Relaxed surfaces of YO2 (C2/m)

Miller indices refer to the conventional cell with roughly a = 6.6 Å, b = 3.8 Å, c = 6.2 Å, beta = 97.1°. A slab's termination, or an adsorbate's site, needn't be the most stable one. Unless it was free, the lattice is the bulk crystal's, which may come from another functional.

A (11-1) slab (20 O and 10 Y atoms), relaxed in PBEsol:
30
Lattice="3.8333 0 0 1.4319 6.7469 0 0 0 28.7453" pbc="T T F"
O 1.091 1.9 7.777
O 3.949 4.929 8.07
Y 2.999 2.826 8.396
Y 2.551 6.676 8.733
O 1.335 4.653 8.857
O 2.999 0.779 9.458
O 3.094 3.366 10.563
O 2.296 6.357 11.028
Y 1.166 4.288 11.272
Y 3.111 1.329 11.606
O 3.436 5.992 11.878
O 1.176 2.249 12.307
O 1.307 4.788 13.495
O 2.884 1.022 13.955
Y 3.208 5.69 14.238
Y 1.313 2.749 14.507
O 0.204 0.67 14.79
O 3.213 3.65 15.25
O 3.344 6.19 16.438
O 1.084 2.446 16.867
Y 3.81 0.363 17.14
Y 3.354 4.15 17.474
O 2.224 2.081 17.717
O 1.426 5.072 18.182
O 3.922 0.913 19.287
O 3.185 3.785 19.889
Y 1.969 1.763 20.013
Y 1.521 5.612 20.349
O 4.405 3.509 20.675
O 3.429 6.539 20.968

A (001) slab (12 O and 6 Y atoms), relaxed in PBEsol:
18
Lattice="3.7171 0 0 -1.8585 3.3526 0 0 0 31.7711" pbc="T T F"
O 1.859 2.972 7.654
Y 0 1.816 8.166
O 1.859 0.995 9.47
O 0 3.039 10.145
Y 1.859 2.274 11.453
O 0 1.09 11.958
O 1.859 2.263 13.735
Y 0 1.084 14.24
O 1.859 0.304 15.538
O 0 2.363 16.233
Y 1.859 1.584 17.532
O 0 0.405 18.036
O 1.859 1.577 19.813
Y 0 0.394 20.318
O 0 2.981 21.626
O 0 1.673 22.301
Y 1.859 0.852 23.605
O 1.859 3.048 24.117

A (201) slab (20 O and 10 Y atoms), relaxed in PBEsol:
30
Lattice="3.7171 0 0 -1.8585 7.301 0 0 0 28.4341" pbc="T T F"
O 1.859 4.918 7.834
O 0 0.206 8.33
Y 0 5.981 8.43
O 0 1.591 8.851
Y 1.859 3.113 9.017
O 0 4.108 9.723
O 0 6.799 10.483
Y 0 0.574 11.089
O 1.859 2.086 11.105
O 1.859 3.387 11.788
Y 0 4.916 11.782
O 1.859 5.985 12.413
O 0 1.346 13.223
Y 1.859 2.39 13.937
O 0 3.91 13.907
O 0 5.245 14.527
Y 1.859 6.765 14.497
O 1.859 0.508 15.212
O 1.859 3.17 16.021
O 1.859 5.768 16.646
Y 0 4.24 16.653
Y 1.859 1.28 17.346
O 1.859 7.07 17.329
O 0 2.357 17.951
O 0 5.047 18.711
Y 1.859 6.043 19.417
O 1.859 0.263 19.583
Y 0 3.174 20.004
O 1.859 1.648 20.104
O 1.859 4.237 20.6
